Relaxed point defects in Bi2GeS4 (R-3m)

Each is one defect in a periodic cell, named by the atoms that it adds and removes. Nearby atoms may have rearranged, and its site needn't be the most stable one. Unless it was free, the lattice is the bulk crystal's, which may come from another functional.

One interstitial C atom (Bi14CGe7S28, atomic moments summing to 1.4 μB), loosely relaxed in r2SCAN+rVV10:
50
Lattice="-9.8986 3.429 0 -1.9797 10.287 0 0 -4.572 -12.516" pbc="T T T"
Ge -5.946 -1.138 -12.491
Ge -3.967 2.293 -12.38
S -7.813 0.087 -11.077
S -3.954 0.076 -11.063
S -9.907 3.427 -11.059
S -2.02 3.44 -11.064
S -7.857 6.987 -11.066
S -5.785 3.336 -11.043
S -3.89 6.874 -11.035
Bi -7.906 4.648 -9.263
Bi -1.894 1.193 -9.233
Bi -9.844 7.985 -9.233
Bi -9.854 1.151 -9.086
Bi -5.881 1.19 -9.081
Bi -3.916 4.597 -9.089
Bi -5.907 8.041 -9.097
C -9.811 5.748 -8.321
S -1.897 -1.087 -7.664
S -7.893 2.426 -7.687
S -5.964 5.761 -7.678
S -7.904 9.105 -7.658
S -3.864 2.329 -7.641
S -1.9 5.709 -7.65
S -9.9 5.68 -6.679
S -3.922 0.008 -4.922
S -5.892 3.485 -4.909
S -3.942 6.849 -4.879
S -7.791 6.895 -4.864
S -9.894 10.299 -4.913
S -9.878 3.305 -4.826
S -2.045 3.544 -4.847
Bi -5.901 1.157 -3.439
Bi -1.97 1.158 -3.427
Bi -7.863 4.564 -3.408
Bi -3.956 4.6 -3.4
Bi -9.845 8.035 -3.421
Bi -5.897 8.031 -3.417
Bi -1.923 7.961 -3.387
S -7.899 9.223 -1.555
S -3.925 2.227 -1.542
S -7.88 2.289 -1.539
S -1.821 5.644 -1.506
S -9.863 5.727 -1.507
S -6.017 5.765 -1.528
S -3.927 9.301 -1.514
Ge -0.07 0.052 -0.054
Ge -9.864 10.247 -0.121
Ge -5.846 10.394 -0.103
Ge -1.855 3.472 -0.02
Ge -7.811 6.753 -0.035

One interstitial C atom (Bi14CGe7S28, charge -2), loosely relaxed in r2SCAN+rVV10:
50
Lattice="-9.8986 3.429 0 -1.9797 10.287 0 0 -4.572 -12.516" pbc="T T T"
Ge -3.944 2.301 -12.499
Ge -1.994 -1.093 -12.01
S -3.925 6.234 -11.263
S -8.026 0.042 -11.056
S -6.003 3.389 -11.065
S -1.942 3.383 -11.067
S -3.919 0.2 -10.951
S -9.891 3.604 -10.962
S -7.794 7.015 -11.003
C -2.017 -2.48 -10.513
Bi -10.037 1.242 -9.136
Bi -3.976 4.455 -9.101
Bi -7.882 4.663 -9.064
Bi -9.869 8.122 -9.126
Bi -5.792 8.146 -9.084
Bi -6.034 1.2 -8.984
Bi -1.957 1.24 -8.996
S -2.087 5.738 -7.734
S -5.793 5.823 -7.703
S -9.837 5.858 -7.596
S -1.893 -0.975 -7.491
S -3.992 2.21 -7.503
S -7.804 2.56 -7.539
S -8.181 9.325 -7.529
S -3.945 -0.027 -4.895
S -2.045 3.438 -4.877
S -9.903 3.498 -4.88
S -5.873 3.475 -4.875
S -3.917 6.83 -4.857
S -7.97 6.885 -4.92
S -9.972 10.306 -4.868
Bi -1.98 1.129 -3.394
Bi -5.913 1.161 -3.423
Bi -7.929 4.621 -3.407
Bi -3.951 4.557 -3.359
Bi -9.914 8.017 -3.406
Bi -5.953 7.999 -3.405
Bi -1.995 8.003 -3.382
S -7.766 2.305 -1.563
S -7.958 9.093 -1.618
S -4.052 9.15 -1.583
S -4.017 2.24 -1.494
S -9.861 5.662 -1.535
S -5.984 5.777 -1.515
S -1.94 5.886 -1.515
Ge -9.779 3.478 -0.128
Ge -6.02 10.224 -0.094
Ge -5.915 3.311 -0.024
Ge -7.869 6.829 -0.048
Ge -10.006 10.292 -0.006

One interstitial C atom (Bi14CGe7S28, charge -1, atomic moments summing to 0.7 μB), loosely relaxed in r2SCAN+rVV10:
50
Lattice="-9.8986 3.429 0 -1.9797 10.287 0 0 -4.572 -12.516" pbc="T T T"
Ge -3.932 2.305 -12.5
Ge -10.021 5.725 -12.511
Ge -1.973 -1.066 -12.047
S -3.948 6.26 -11.288
S -8.047 0.061 -11.033
S -3.915 0.173 -10.957
S -6.008 3.418 -11.044
S -1.947 3.388 -11.045
S -9.908 3.599 -10.961
S -7.773 6.972 -11.012
C -2.011 -2.482 -10.551
Bi -10.019 1.254 -9.102
Bi -3.975 4.467 -9.09
Bi -7.884 4.656 -9.064
Bi -9.869 8.105 -9.118
Bi -5.797 8.125 -9.069
Bi -6.02 1.185 -8.996
Bi -1.965 1.245 -8.997
S -5.817 5.801 -7.672
S -2.05 5.755 -7.722
S -9.845 5.852 -7.591
S -1.92 -0.999 -7.484
S -4.004 2.232 -7.508
S -7.854 2.499 -7.547
S -8.126 9.302 -7.533
S -3.949 -0.007 -4.895
S -9.915 3.516 -4.889
S -5.878 3.473 -4.897
S -2.023 3.458 -4.88
S -3.931 6.812 -4.864
S -7.964 6.905 -4.913
S -9.959 10.29 -4.879
Bi -1.967 1.141 -3.392
Bi -5.915 1.167 -3.436
Bi -7.924 4.615 -3.418
Bi -3.954 4.554 -3.369
Bi -9.916 8.026 -3.408
Bi -5.948 8.003 -3.417
Bi -1.994 8.004 -3.398
S -7.812 2.331 -1.556
S -7.936 9.12 -1.591
S -4.021 9.16 -1.568
S -4.041 2.23 -1.474
S -9.85 5.648 -1.53
S -5.975 5.777 -1.503
S -1.955 5.904 -1.517
Ge -9.755 3.483 -0.143
Ge -6.058 10.205 -0.127
Ge -5.898 3.311 -0.022
Ge -7.847 6.813 -0.033

One interstitial C atom (Bi14CGe7S28, charge +1, atomic moments summing to 0.7 μB), loosely relaxed in r2SCAN+rVV10:
50
Lattice="-9.8986 3.429 0 -1.9797 10.287 0 0 -4.572 -12.516" pbc="T T T"
Ge -4 2.302 -12.43
S -5.796 3.347 -11.059
S -9.884 3.433 -11.055
S -1.987 3.483 -11.068
S -3.898 6.885 -11.054
S -7.861 6.966 -11.068
S -7.851 0.027 -11.009
S -3.911 0.088 -11.011
Bi -1.971 1.211 -9.257
Bi -7.871 4.611 -9.295
Bi -9.906 8.044 -9.253
Bi -9.873 1.195 -9.105
Bi -5.904 1.177 -9.083
Bi -3.924 4.611 -9.083
Bi -5.933 8.046 -9.089
C -9.773 5.714 -8.265
S -1.933 -1.032 -7.684
S -7.9 2.423 -7.689
S -1.905 5.736 -7.659
S -5.958 5.751 -7.673
S -7.934 9.119 -7.662
S -3.865 2.328 -7.644
S -9.73 5.642 -6.667
S -3.917 0.015 -4.919
S -5.898 3.463 -4.907
S -2.028 3.509 -4.859
S -7.804 6.88 -4.871
S -3.931 6.854 -4.894
S -9.886 10.294 -4.914
S -9.878 3.361 -4.838
Bi -5.9 1.151 -3.455
Bi -1.971 1.162 -3.418
Bi -7.862 4.563 -3.405
Bi -3.942 4.596 -3.415
Bi -1.929 7.946 -3.406
Bi -9.865 8.027 -3.407
Bi -5.875 8.041 -3.419
S -3.94 2.248 -1.521
S -7.863 2.287 -1.518
S -9.854 5.737 -1.494
S -1.839 5.685 -1.53
S -5.969 5.776 -1.502
S -7.898 9.172 -1.528
S -3.93 9.246 -1.514
Ge -7.842 6.815 -0.062
Ge -9.846 10.266 -0.112
Ge -5.856 10.387 -0.083
Ge -0.073 0.019 -0.025
Ge -5.954 3.374 -0.012
Ge -1.855 3.436 -0.016

One interstitial C atom (Bi14CGe7S28, charge +3, atomic moments summing to 0.6 μB), relaxed in r2SCAN+rVV10:
50
Lattice="-9.8986 3.429 0 -1.9797 10.287 0 0 -4.572 -12.516" pbc="T T T"
Ge -0.024 -4.442 -12.472
Ge -4.087 2.48 -12.47
Ge -9.723 5.634 -12.475
Ge -5.873 -0.969 -12.447
Ge -5.904 5.778 -12.386
S -5.851 3.49 -11.077
S -7.894 6.825 -11.05
S -3.989 6.868 -11.057
S -7.915 0.009 -11.043
S -4.062 0.013 -11.027
S -9.791 3.538 -10.942
S -2.054 3.523 -10.906
Bi -5.95 8.16 -9.162
Bi -5.96 1.206 -9.067
Bi -1.993 1.179 -9.106
Bi -8.049 4.549 -9.095
Bi -3.809 4.53 -9.11
Bi -9.856 8.039 -9.102
Bi -9.913 1.15 -9.047
S -2.007 -1.108 -7.646
S -7.979 2.299 -7.601
S -3.937 2.3 -7.613
S -9.921 5.722 -7.631
S -1.911 5.725 -7.614
S -7.889 9.23 -7.63
S -5.92 5.857 -7.521
C -5.947 6.506 -5.922
S -7.481 6.825 -5.189
S -4.423 6.801 -5.136
S -3.948 0.012 -4.855
S -5.959 3.389 -4.9
S -9.874 3.468 -4.938
S -2.047 3.469 -4.93
S -9.894 10.333 -4.888
Bi -1.962 1.211 -3.475
Bi -7.886 4.565 -3.487
Bi -5.934 1.139 -3.418
Bi -4.001 4.528 -3.419
Bi -10 8.101 -3.415
Bi -1.892 8.132 -3.378
Bi -5.927 8.154 -3.199
S -8.078 2.297 -1.704
S -1.822 5.602 -1.701
S -3.891 2.386 -1.544
S -9.914 5.735 -1.454
S -5.975 5.74 -1.47
S -8.005 9.153 -1.509
S -3.958 9.151 -1.523
Ge -1.985 3.352 -0.143
Ge -7.93 6.798 -0.033
